Relaxed point defects in Al5CuS7Te (P-3m1)

Each is one defect in a periodic cell, named by the atoms that it adds and removes. Nearby atoms may have rearranged, and its site needn't be the most stable one. Unless it was free, the lattice is the bulk crystal's, which may come from another functional.

Al in place of one Te atom (Al31Cu6S42Te5, charge -1), loosely relaxed in r2SCAN+rVV10:
84
Lattice="0 0 12.4049 11.0359 6.3716 0 0 12.7432 0" pbc="T T T"
Al 10.75 10.457 0.551
Te 7.305 4.344 1.446
Te 3.731 10.531 1.446
S 1.974 13.749 1.818
S 9.21 13.959 1.814
S 3.4 4.225 1.923
S 1.681 7.217 1.919
S 5.505 7.431 1.943
S 9.358 7.653 1.923
S 7.632 10.66 1.921
S 5.518 13.796 1.883
S 11.026 17.003 1.883
Al 0.319 2.309 2.517
Al 9.519 11.879 2.516
Al 5.188 5.342 2.595
Al 9.356 5.542 2.58
Al 3.54 8.203 2.595
Al 1.748 11.735 2.609
Al 5.797 11.708 2.578
Al 7.353 14.767 2.609
Al 1.337 5.031 2.684
Cu 3.703 2.141 2.796
Cu 0.024 8.514 2.794
Cu 7.389 8.523 2.761
S 0.044 2.101 4.932
S 5.44 5.306 4.922
S 9.218 5.359 4.907
S 3.633 8.438 4.923
S 1.82 11.694 4.928
S 5.569 11.683 4.906
S 9.197 11.737 4.931
S 7.355 14.848 4.928
S 1.814 5.3 5
S 7.354 8.498 5.028
S 3.678 14.862 5.057
S 11.027 14.875 5.057
Al -0.001 0.027 6.187
Al 1.8 3.191 6.224
Al 5.507 3.188 6.194
Al 3.648 6.358 6.208
Al 7.351 6.377 6.173
Al 1.832 9.552 6.194
Al 5.516 9.556 6.173
Al 9.223 9.577 6.168
Al 3.686 12.739 6.186
Al 7.378 12.735 6.187
Al 11.016 12.712 6.224
Al 9.193 15.942 6.186
S 7.352 4.262 7.35
S 3.686 10.613 7.35
S 11 10.601 7.423
S 3.666 4.263 7.516
S 1.842 7.42 7.516
S 5.486 7.419 7.476
S 9.208 7.428 7.479
S 7.355 10.637 7.48
S 1.829 13.781 7.503
S 5.55 13.784 7.48
S 9.168 13.813 7.504
S 11.03 17.034 7.481
Cu 7.342 4.251 9.598
Cu 3.671 10.609 9.598
Cu 11.021 10.613 9.672
Al 3.67 4.379 9.813
Al 9.295 7.347 9.775
Al 1.944 7.367 9.813
Al 5.377 7.355 9.781
Al 7.329 10.753 9.775
Al 1.73 13.708 9.798
Al 5.637 13.732 9.785
Al 9.055 13.764 9.798
Al 11.029 17.137 9.785
S 9.161 5.289 10.541
S 11.027 8.486 10.545
S 5.479 11.667 10.54
S 9.182 11.683 10.545
S 1.807 5.295 10.587
S 5.531 5.297 10.552
S 3.672 8.518 10.551
S 1.86 11.648 10.557
S 7.335 14.907 10.557
Te 7.343 8.49 11.032
Te 3.678 14.855 11.047
Te 11.021 14.879 11.048

Al in place of one Te atom (Al31Cu6S42Te5, charge -3), relaxed in r2SCAN+rVV10:
84
Lattice="0 0 12.4049 11.0359 6.3716 0 0 12.7432 0" pbc="T T T"
Al 11.023 10.621 0.678
Te 3.678 10.618 1.441
Te 7.353 16.987 1.441
S 1.809 1.111 1.934
S 3.614 4.238 1.913
S 1.791 7.391 1.911
S 5.53 7.446 1.922
S 9.205 7.487 1.913
S 7.403 10.609 1.917
S 5.479 13.822 1.908
S 9.222 13.762 1.934
S 11.027 16.96 1.909
Al 1.526 5.135 2.393
Al 11.023 8.844 2.395
Al 9.487 11.505 2.397
Al 5.323 5.365 2.61
Al 9.335 5.444 2.607
Al 3.622 8.303 2.611
Al 5.698 11.745 2.608
Al 1.687 11.805 2.611
Al 7.384 14.675 2.611
Cu 3.644 2.142 2.797
Cu 7.37 8.508 2.798
Cu 11.028 14.84 2.797
S 1.853 5.322 4.919
S 5.485 5.322 4.943
S 9.213 5.323 4.941
S 3.668 8.468 4.943
S 11.027 8.472 4.918
S 1.807 11.693 4.943
S 5.532 11.695 4.941
S 9.168 11.692 4.917
S 7.347 14.842 4.943
S 3.672 2.123 5.057
S 7.347 8.495 5.055
S 11.028 14.87 5.057
Al 1.778 3.216 6.144
Al 9.241 9.588 6.142
Al 11.028 12.682 6.143
Al 5.508 3.184 6.2
Al 3.63 6.348 6.188
Al 7.352 6.374 6.197
Al 11.029 6.418 6.186
Al 1.829 9.556 6.2
Al 5.513 9.558 6.198
Al 3.671 12.747 6.199
Al 7.39 12.721 6.184
Al 9.192 15.928 6.2
S 7.352 4.248 7.372
S 3.672 10.621 7.372
S 11.028 10.619 7.404
S 3.68 4.259 7.5
S 1.845 7.434 7.501
S 5.477 7.413 7.497
S 9.198 7.424 7.5
S 7.346 10.632 7.499
S 1.827 13.796 7.501
S 5.549 13.786 7.498
S 9.18 13.803 7.5
S 11.032 17.032 7.498
Cu 7.354 4.248 9.617
Cu 3.676 10.619 9.617
Cu 11.034 10.621 9.657
Al 3.69 4.392 9.787
Al 1.966 7.375 9.787
Al 5.394 7.365 9.794
Al 9.312 7.352 9.786
Al 7.341 10.762 9.785
Al 1.717 13.723 9.787
Al 5.629 13.741 9.796
Al 9.063 13.745 9.786
Al 11.033 17.124 9.797
S 1.836 5.31 10.539
S 11.033 8.498 10.547
S 9.193 11.681 10.544
S 5.544 5.302 10.56
S 3.682 8.525 10.561
S 1.858 11.661 10.558
S 5.486 11.675 10.554
S 7.347 14.896 10.558
S 9.172 18.033 10.555
Te 7.356 8.493 11.045
Te 3.668 2.13 11.051
Te 0 8.489 11.053

Al in place of one Te atom (Al31Cu6S42Te5, charge +2, atomic moments summing to 0.5 μB), loosely relaxed in r2SCAN+rVV10:
84
Lattice="0 0 12.4049 11.0359 6.3716 0 0 12.7432 0" pbc="T T T"
Al 9.132 9.523 0.248
Te 3.688 10.656 1.408
Te 7.388 16.985 1.405
S 1.803 1.318 1.846
S 3.565 4.218 1.848
S 1.756 7.356 1.844
S 9.395 13.653 1.846
S 5.532 7.446 1.856
S 9.301 7.681 1.883
S 7.621 10.591 1.882
S 0.053 10.688 1.855
S 5.603 13.822 1.852
Al 5.33 5.359 2.594
Al 9.354 5.458 2.566
Al 3.624 8.315 2.593
Al 5.723 11.749 2.568
Al 1.719 11.954 2.598
Al 7.53 14.635 2.598
Al 0.08 2.478 2.681
Al 1.837 5.313 2.695
Al 9.538 11.581 2.683
Cu 7.334 8.485 2.816
Cu 0.033 8.566 2.784
Cu 3.76 14.859 2.781
S 5.481 5.323 4.911
S 9.241 5.394 4.878
S 3.668 8.465 4.91
S 5.609 11.684 4.878
S 1.835 11.764 4.909
S 7.422 14.828 4.909
S 3.693 2.134 5.048
S 0.023 2.167 4.963
S 1.857 5.325 4.979
S 0.012 8.509 5.049
S 9.241 11.687 4.964
S 7.37 8.508 5.057
Al 0.03 0.017 6.197
Al 3.692 6.384 6.217
Al 7.368 6.365 6.166
Al 1.845 9.572 6.192
Al 5.514 9.577 6.167
Al 9.242 9.587 6.239
Al 3.691 12.77 6.197
Al 7.382 12.767 6.198
Al 5.53 15.933 6.192
Al 9.221 15.934 6.197
Al 1.856 3.2 6.272
Al 0.017 6.385 6.273
S 3.691 10.642 7.337
S 7.378 16.997 7.337
S 0.018 4.262 7.438
S 1.807 1.077 7.535
S 3.696 4.284 7.509
S 1.876 7.437 7.509
S 5.51 7.433 7.487
S 9.238 7.432 7.466
S 0.006 10.668 7.47
S 7.373 10.662 7.467
S 5.56 13.792 7.47
S 9.189 13.775 7.535
Cu 3.661 10.63 9.589
Cu 7.354 16.976 9.588
Cu 0.009 4.256 9.661
Al 9.333 7.315 9.738
Al 7.32 10.804 9.739
Al 3.653 4.372 9.824
Al 5.24 7.277 9.761
Al 1.931 7.355 9.823
Al 5.627 13.736 9.787
Al 11.027 17.126 9.786
Al 1.707 0.998 9.861
Al 9.072 13.727 9.861
S 9.158 5.289 10.545
S 5.478 11.664 10.546
S 1.808 5.296 10.616
S 5.541 5.27 10.561
S 3.653 8.541 10.56
S 10.96 8.536 10.642
S 9.191 11.601 10.642
S 1.845 11.661 10.561
S 7.34 14.889 10.56
Te 7.324 8.48 10.933
Te 3.678 14.861 11.073
Te 11.027 14.877 11.069

Al in place of one Te atom (Al31Cu6S42Te5, charge -2, atomic moments summing to 0.4 μB), loosely relaxed in r2SCAN+rVV10:
84
Lattice="0 0 12.4049 11.0359 6.3716 0 0 12.7432 0" pbc="T T T"
Al 0.076 4.195 0.676
Te 3.698 10.672 1.456
Te 7.323 16.934 1.454
S 1.723 1.202 1.931
S 3.523 4.265 1.912
S 5.524 7.436 1.899
S 9.114 7.418 1.853
S 1.803 7.498 1.854
S 0 10.606 1.896
S 7.498 10.602 1.914
S 9.285 13.658 1.927
S 5.495 13.815 1.929
Al 1.537 5.333 2.441
Al 10.829 8.752 2.457
Al 5.282 5.355 2.6
Al 9.309 5.395 2.61
Al 3.651 8.347 2.608
Al 9.571 11.43 2.557
Al 5.764 11.732 2.607
Al 1.673 11.868 2.6
Al 7.439 14.612 2.606
Cu 3.628 2.148 2.768
Cu 7.347 8.508 2.8
Cu 11.011 14.861 2.795
S 1.843 5.344 4.918
S 5.477 5.317 4.927
S 9.209 5.323 4.934
S 3.668 8.474 4.933
S 11 8.477 4.92
S 1.807 11.71 4.927
S 5.553 11.687 4.935
S 7.368 14.826 4.933
S 3.671 2.126 5.038
S 9.186 11.68 4.96
S 7.346 8.493 5.055
S 11.03 14.872 5.056
Al 1.793 3.215 6.153
Al 5.508 3.184 6.188
Al 0.004 6.327 6.182
Al 3.641 6.355 6.183
Al 7.346 6.373 6.193
Al 11.029 6.41 6.182
Al 1.83 9.562 6.194
Al 5.516 9.558 6.198
Al 9.232 9.574 6.186
Al 3.672 12.749 6.187
Al 7.382 12.726 6.195
Al 9.193 15.924 6.198
S 0.011 4.24 7.411
S 7.347 4.245 7.36
S 3.672 10.626 7.36
S 1.821 1.055 7.487
S 3.676 4.264 7.488
S 1.855 7.435 7.498
S 5.474 7.412 7.489
S 9.202 7.417 7.499
S 7.356 10.635 7.507
S 5.544 13.788 7.486
S 9.181 13.795 7.506
S 11.032 17.035 7.487
Cu 7.352 4.244 9.606
Cu 3.676 10.62 9.606
Cu 0 4.245 9.661
Al 3.691 4.387 9.783
Al 9.304 7.345 9.791
Al 1.967 7.383 9.791
Al 5.392 7.363 9.792
Al 7.349 10.76 9.799
Al 1.72 13.723 9.781
Al 5.638 13.735 9.789
Al 9.068 13.737 9.798
Al 11.033 17.133 9.79
S 1.837 5.312 10.535
S 11.03 8.493 10.542
S 5.488 11.672 10.548
S 5.544 5.298 10.553
S 3.685 8.53 10.558
S 1.861 11.663 10.55
S 9.206 11.673 10.567
S 7.351 14.894 10.553
S 9.168 18.025 10.553
Te 7.354 8.495 11.042
Te 3.679 14.864 11.041
Te 11.029 14.871 11.041

Al in place of one Cu atom (Al31Cu5S42Te6, charge +2), relaxed in r2SCAN+rVV10:
84
Lattice="0 0 12.4049 11.0359 6.3716 0 0 12.7432 0" pbc="T T T"
Te 3.676 10.599 1.331
Te 11.027 10.628 1.337
Te 7.371 16.994 1.335
S 1.821 7.435 1.83
S 5.536 7.438 1.839
S 9.184 7.445 1.833
S 0.005 10.602 1.833
S 7.35 10.602 1.833
S 9.211 13.817 1.838
S 1.869 1.078 1.893
S 3.68 4.212 1.885
S 5.49 13.822 1.882
Al 1.885 5.403 2.64
Al 5.475 5.402 2.64
Al 9.335 5.388 2.616
Al 3.676 8.332 2.617
Al 10.975 8.41 2.641
Al 1.736 11.67 2.642
Al 5.62 11.672 2.639
Al 9.058 11.759 2.616
Al 7.418 14.78 2.641
Al 3.683 14.866 2.74
Cu 0.001 8.495 2.779
Cu 7.358 8.496 2.779
S 1.852 5.318 4.923
S 5.502 5.319 4.923
S 9.224 5.325 4.918
S 3.677 8.46 4.919
S 11.033 8.477 4.924
S 1.822 11.688 4.925
S 5.534 11.686 4.922
S 9.166 11.696 4.918
S 7.359 14.848 4.923
S 7.356 8.494 5.034
S 3.679 14.866 4.994
S 11.034 14.866 5.034
Al 1.772 3.223 6.237
Al 3.677 6.38 6.212
Al 7.375 6.388 6.219
Al 11.025 6.365 6.214
Al 1.831 9.53 6.218
Al 5.524 9.529 6.219
Al 9.17 9.563 6.219
Al 3.68 12.667 6.235
Al 7.365 12.736 6.212
Al 11.015 12.761 6.219
Al 9.222 15.936 6.22
Al 5.578 15.962 6.23
S 3.678 4.245 7.446
S 3.678 10.585 7.37
S 11.006 10.635 7.371
S 1.84 13.803 7.447
S 5.518 13.804 7.447
S 7.383 17.004 7.369
S 1.862 7.409 7.483
S 5.494 7.407 7.484
S 9.227 7.425 7.483
S 7.35 10.649 7.483
S 0.011 10.65 7.484
S 9.164 13.796 7.483
Cu 7.359 4.249 9.61
Cu 3.676 10.613 9.613
Cu 11.029 10.62 9.613
Al 1.71 0.986 9.78
Al 3.679 4.395 9.779
Al 1.966 7.363 9.807
Al 5.391 7.361 9.809
Al 9.321 7.359 9.807
Al 7.36 10.764 9.807
Al 5.646 13.731 9.78
Al 9.071 13.73 9.809
Al 11.035 17.135 9.808
S 0.007 2.154 10.532
S 1.815 5.287 10.525
S 5.541 5.287 10.533
S 9.168 5.293 10.544
S 1.869 11.671 10.534
S 5.487 11.671 10.526
S 7.35 14.897 10.532
S 3.678 8.526 10.553
S 9.224 11.665 10.552
Te 3.676 2.124 10.995
Te 0 8.494 11.032
Te 7.357 8.495 11.031

One Cu vacancy (Al80Cu15S112Te16, charge -1), relaxed in r2SCAN+rVV10:
223
Lattice="-11.0359 -6.3716 -12.4049 -11.0359 -6.3716 12.4049 -7.3573 12.7432 -12.4049" pbc="T T T"
Al -16.686 5.434 -22.22
S -16.586 5.314 -19.889
Al -14.716 0.009 -18.609
Al -20.23 3.191 -18.606
Al -16.548 3.205 -18.613
Al -14.715 6.42 -18.643
S -14.714 4.269 -17.459
S -20.258 1.051 -17.324
S -16.531 1.054 -17.326
S -18.397 4.274 -17.325
S -12.844 7.415 -17.322
Cu -14.715 4.254 -15.213
Al -14.716 -1.975 -15.014
Al -23.794 0.992 -15.001
Al -20.364 0.989 -15.011
Al -16.428 0.992 -15.016
Al -13.004 0.992 -15.016
Al -18.394 4.397 -15.016
Al -11.036 4.394 -15.017
Al -12.746 7.358 -15.021
S -20.208 -1.077 -14.266
S -16.581 -1.074 -14.269
S -12.853 -1.073 -14.268
S -22.074 2.154 -14.266
S -14.716 2.159 -14.271
S -16.53 5.295 -14.264
S -12.899 5.294 -14.264
S -11.035 8.524 -14.264
Te -18.395 2.125 -13.787
Te -11.034 2.124 -13.786
Te -25.751 -2.111 -11.019
Te -18.391 -2.125 -11.02
Te -11.028 -2.128 -11.02
Te -14.717 4.246 -11.014
S -16.529 -5.293 -10.537
S -12.9 -5.291 -10.535
S -22.073 -2.155 -10.535
S -14.716 -2.151 -10.537
S -24.003 1.115 -10.46
S -20.206 1.081 -10.534
S -16.58 1.078 -10.538
S -12.849 1.078 -10.537
S -9.224 1.077 -10.537
S -18.393 4.219 -10.535
S -11.036 4.22 -10.538
S -9.17 7.449 -10.536
S -12.9 7.45 -10.538
S -7.354 10.589 -10.533
Al -12.741 -7.356 -9.799
Al -18.393 -4.392 -9.793
Al -10.995 -4.423 -9.816
Al -20.366 -0.984 -9.799
Al -16.426 -0.988 -9.792
Al -12.987 -0.997 -9.801
Al -9.024 -1.007 -9.817
Al -23.778 -0.939 -9.816
Al -22.112 1.947 -9.816
Al -14.713 1.972 -9.792
Al -16.685 5.383 -9.791
Al -12.748 5.384 -9.792
Al -9.323 5.384 -9.793
Al -11.034 8.351 -9.792
Cu -22.07 -4.246 -9.602
Cu -14.712 -4.247 -9.602
Cu -18.394 2.124 -9.599
Cu -11.033 2.125 -9.601
Cu -7.354 8.498 -9.599
S -16.58 -7.421 -7.478
S -12.856 -7.421 -7.483
S -25.751 -4.277 -7.485
S -18.394 -4.277 -7.479
S -11.049 -4.278 -7.485
S -23.879 -1.058 -7.485
S -20.252 -1.051 -7.483
S -16.531 -1.048 -7.479
S -12.901 -1.047 -7.485
S -9.178 -1.035 -7.486
S -22.059 2.094 -7.485
S -14.716 2.097 -7.479
S -7.358 2.102 -7.483
S -16.577 5.323 -7.478
S -12.853 5.325 -7.478
S -9.223 5.325 -7.479
S -5.495 5.324 -7.479
S -11.039 8.467 -7.478
S -22.072 -4.249 -7.356
S -14.715 -4.248 -7.356
S -7.358 -4.248 -7.403
S -18.393 2.125 -7.355
S -11.037 2.125 -7.357
S -7.357 8.496 -7.355
Al -16.555 -9.558 -6.197
Al -22.074 -6.367 -6.202
Al -18.393 -6.373 -6.196
Al -14.709 -6.371 -6.202
Al -11.026 -6.366 -6.212
Al -23.918 -3.167 -6.21
Al -20.235 -3.182 -6.202
Al -16.55 -3.188 -6.201
Al -12.856 -3.19 -6.209
Al -9.156 -3.21 -6.239
Al -5.561 -3.211 -6.238
Al -22.081 0.006 -6.213
Al -18.397 0 -6.202
Al -14.708 -0.005 -6.203
Al -11.023 -0.014 -6.21
Al -7.358 -0.01 -6.214
Al -20.252 3.182 -6.209
Al -16.558 3.182 -6.2
Al -12.873 3.182 -6.201
Al -9.195 3.182 -6.203
Al -5.52 3.183 -6.203
Al -14.717 6.371 -6.196
Al -11.037 6.372 -6.196
Al -7.357 6.377 -6.201
S -11.018 -2.134 -5.055
S -22.076 -8.494 -5.046
S -14.717 -8.496 -5.044
S -18.389 -2.126 -5.045
S -14.715 4.244 -5.044
S -7.358 4.253 -5.045
S -18.396 -8.472 -4.915
S -23.934 -5.319 -4.922
S -20.209 -5.323 -4.92
S -16.576 -5.326 -4.919
S -12.855 -5.326 -4.92
S -9.228 -5.328 -4.917
S -22.068 -2.098 -4.921
S -14.71 -2.1 -4.922
S -7.358 -2.088 -4.918
S -20.253 1.045 -4.921
S -16.526 1.043 -4.921
S -12.894 1.046 -4.922
S -9.172 1.053 -4.921
S -5.543 1.053 -4.921
S -18.396 4.271 -4.922
S -11.036 4.275 -4.92
S -3.68 4.282 -4.922
S -12.856 7.42 -4.915
Cu -22.077 -8.495 -2.801
Cu -14.714 -8.495 -2.799
Cu -18.396 -2.124 -2.798
Cu -11.034 -2.126 -2.809
Cu -3.684 -2.128 -2.81
Cu -14.717 4.246 -2.798
Cu -7.359 4.246 -2.798
Al -18.395 -8.359 -2.596
Al -20.106 -5.387 -2.607
Al -16.683 -5.387 -2.606
Al -12.747 -5.385 -2.611
Al -9.326 -5.384 -2.616
Al -14.712 -1.98 -2.611
Al -7.358 -1.974 -2.617
Al -20.361 0.988 -2.611
Al -16.426 0.987 -2.609
Al -13 0.986 -2.612
Al -9.07 0.988 -2.612
Al -5.646 0.988 -2.612
Al -18.396 4.396 -2.611
Al -11.039 4.397 -2.607
S -22.075 -10.59 -1.866
S -20.262 -7.45 -1.863
S -16.529 -7.45 -1.86
S -12.901 -7.448 -1.859
S -18.395 -4.219 -1.862
S -11.037 -4.219 -1.86
S -20.209 -1.076 -1.858
S -16.578 -1.079 -1.864
S -12.847 -1.08 -1.865
S -9.223 -1.076 -1.861
S -5.493 -1.076 -1.86
S -1.871 -1.08 -1.867
S -14.713 2.15 -1.864
S -7.358 2.152 -1.86
S -16.531 5.293 -1.863
S -12.904 5.293 -1.861
Te -14.715 -4.251 -1.382
Te -7.355 -4.246 -1.39
Te -18.391 2.124 -1.383
Te -11.035 2.127 -1.382
Te -3.677 2.125 -1.384
Te -18.392 -10.619 -1.349
Te -14.725 -8.499 1.386
Te -18.395 -2.12 1.385
Te -11.039 -2.124 1.391
Te -3.682 -2.125 1.385
S -20.138 -11.626 1.949
S -18.394 -8.601 1.945
S -16.526 -5.296 1.869
S -12.9 -5.294 1.868
S -9.17 -5.294 1.869
S -14.714 -2.154 1.868
S -7.356 -2.152 1.867
S -16.578 1.076 1.867
S -12.849 1.077 1.868
S -9.221 1.076 1.865
Al -16.728 -7.379 2.589
Al -12.764 -7.368 2.606
Al -18.393 -4.4 2.605
Al -11.038 -4.398 2.614
Al -16.427 -0.987 2.612
Al -13.006 -0.984 2.612
Al -9.069 -0.988 2.612
Al -5.643 -0.987 2.612
Al -14.714 1.995 2.605
Cu -14.717 -4.249 2.804
Cu -7.357 -4.247 2.806
S -16.575 -7.408 4.92
S -12.85 -7.418 4.921
S -11.036 -4.275 4.927
S -12.899 -1.048 4.925
S -9.172 -1.049 4.926
S -14.715 -4.247 5.049
S -7.359 -4.248 5.051
Al -14.729 -6.386 6.195
Al -11.044 -6.376 6.204
Al -12.881 -3.187 6.203
Al -9.199 -3.187 6.208
S -14.733 -8.506 7.35
S -12.857 -5.324 7.483
S -9.224 -5.325 7.488
Al -12.749 -5.386 9.794
Al -9.317 -5.379 9.807
